Computed properties of TaPd3 (P21/m)

The starting structure is a guess, made by putting other elements into another crystal's structure, and relaxing or resizing it with learned potentials.

The geometry is from r2SCAN (our DFT code, 500 eV cutoff) under symmetry constraints. Single-point runs followed with the hybrid HSE06 (our DFT code). Values from PBEsol (our DFT code) follow a separate relaxation.

Computing times, on virtual CPUs of a shared AMD EPYC server
Method | k-points | One run
r2SCAN (our DFT code) | 7×6×4 | 1.8 min on 2 CPUs
r2SCAN (VASP) | 7×6×4 | not given
PBEsol (our DFT code) | 7×6×4 | 2.2 min on 1 CPU
r2SCAN+SOC (our DFT code) | 7×6×4 | 4.2 min on 6 CPUs
TM (VASP) | 7×6×4 | not given
HSE06 (our DFT code) | 7×6×4 | 3.6 min on 12 CPUs
HISS (our DFT code) | 7×6×4 | 2.5 min on 12 CPUs
One run is the wall time to compute the 16-atom cell from scratch, at fixed geometry with those k-points, plus any analysis of its bands, orbitals and charges, which differs between methods.

HSE06 tends to make a metal's bands too wide and its moments too large, so a GGA is often nearer to measurement. The density of states is a broadened average over interpolated bands, and can be 20% or more from the value at the Fermi level itself.

{"space_group": "P21/m (No. 11)", "abc_angstrom": [4.863, 5.495, 9.261], "angles": [90, 100.65, 90], "sites": [["Pd", "2e", 0.704, 0.25, 0.127], ["Pd", "2e", 0.1098, 0.75, 0.375], ["Pd", "4f", 0.2063, 0.0007, 0.1236], ["Pd", "4f", 0.6192, 0.0011, 0.3746], ["Ta", "2e", 0.1165, 0.25, 0.3776], ["Ta", "2e", 0.2913, 0.25, 0.8736]]}

At 0 K, PBEsol finds no imaginary vibration at the zone centre.

Formation energy (eV/atom): r2SCAN gives −0.483, PBEsol gives −0.515
Volume per atom (Å³): r2SCAN gives 15.20, PBEsol gives 14.94
Bulk modulus (GPa): PBEsol gives 238
Density of states within 0.4 eV of E_F (states/eV per atom): r2SCAN gives 0.41, HSE06 gives 0.33, PBEsol gives 0.44
Shear modulus (GPa): PBEsol gives 92
Debye temperature from elasticity (K): PBEsol gives 348

It has no band gap in r2SCAN, and the states at the Fermi level are mainly Ta d and Pd d. It has none in HSE06 or HISS either.